Relaxed structures: Fm-3m ZrO2(110) on P21/c TaON(100)

3 cells of ZrO2(110) on 2 of TaON(100), with [001] along [010]; the film is strained by −1.0% and −4.0% in the plane and +2.8% along its normal. The learned potential PET-MAD placed the film on the substrate, for up to three pairs of terminations. DFT then relaxed up to 6 Å on each side of the interface, with the rest of the substrate held and the rest of the film rigid, and the same atoms of each slab alone.

The strained slab of Fm-3m ZrO2(110) alone (66 O and 33 Zr atoms), relaxed in r2SCAN+rVV10:
99
Lattice="5.0313 0 0 0 10.3478 0 0 0 33.6" pbc="T T F"
O 4.552 8.116 7.1
O 2.444 1.19 7.627
O 2.443 4.695 7.626
O 4.888 1.205 7.724
O 4.889 4.682 7.723
Zr 3.691 6.47 7.912
Zr 3.69 9.763 7.913
Zr 3.61 2.943 7.976
O 2.278 8.117 7.972
Zr 1.159 1.188 9.288
Zr 1.159 4.697 9.287
O 5.016 6.586 9.503
O 5.016 9.648 9.503
O 2.359 2.943 9.581
O 4.871 2.943 9.596
O 2.552 6.254 9.727
O 2.552 9.979 9.728
Zr 1.483 8.117 9.827
O 0.396 1.151 11.393
O 0.395 4.734 11.393
Zr 3.985 6.329 11.539
O 2.791 8.117 11.472
Zr 3.985 9.905 11.539
O 2.892 1.26 11.643
Zr 4.001 2.943 11.584
O 2.892 4.625 11.643
O 0.288 8.117 11.583
Zr 1.458 1.218 13.359
O 0.177 2.943 13.359
O 2.738 2.943 13.359
Zr 1.458 4.668 13.359
O 0.177 6.392 13.359
O 2.738 6.392 13.359
Zr 1.458 8.117 13.359
O 0.177 9.841 13.359
O 2.738 9.842 13.359
O 0.223 1.218 15.206
O 2.693 1.218 15.206
Zr 3.973 2.943 15.206
O 0.223 4.668 15.206
O 2.693 4.667 15.206
Zr 3.973 6.392 15.206
O 0.223 8.117 15.206
O 2.693 8.117 15.206
Zr 3.973 9.841 15.206
Zr 1.458 1.218 17.053
O 0.177 2.943 17.052
O 2.738 2.943 17.053
Zr 1.458 4.668 17.053
O 0.177 6.392 17.052
O 2.738 6.392 17.053
Zr 1.458 8.117 17.053
O 0.177 9.841 17.052
O 2.738 9.842 17.053
O 0.223 1.218 18.9
O 2.693 1.218 18.899
Zr 3.973 2.943 18.899
O 0.223 4.668 18.9
O 2.693 4.667 18.899
Zr 3.973 6.392 18.899
O 0.223 8.117 18.9
O 2.693 8.117 18.899
Zr 3.973 9.841 18.899
Zr 1.458 1.218 20.746
O 0.177 2.943 20.746
O 2.738 2.943 20.747
Zr 1.458 4.668 20.746
O 0.177 6.392 20.746
O 2.738 6.392 20.747
Zr 1.458 8.117 20.746
O 0.177 9.841 20.746
O 2.738 9.842 20.747
O 2.905 1.218 22.532
Zr 3.993 2.943 22.474
O 2.905 4.667 22.532
Zr 3.993 6.392 22.474
O 2.905 8.116 22.532
Zr 3.993 9.841 22.474
O 0.417 1.216 22.662
O 0.417 4.665 22.662
O 0.417 8.115 22.662
O 4.691 2.941 24.493
O 4.691 6.39 24.493
O 4.691 9.839 24.493
O 2.185 2.941 24.565
O 2.185 6.39 24.565
O 2.185 9.839 24.565
Zr 1.013 1.216 24.786
Zr 1.013 4.665 24.786
Zr 1.013 8.114 24.786
Zr 3.493 2.94 26.135
Zr 3.493 6.39 26.135
Zr 3.493 9.839 26.135
O 4.785 1.218 26.41
O 4.785 4.667 26.41
O 4.785 8.116 26.41
O 2.336 1.216 26.496
O 2.336 4.665 26.496
O 2.336 8.114 26.496
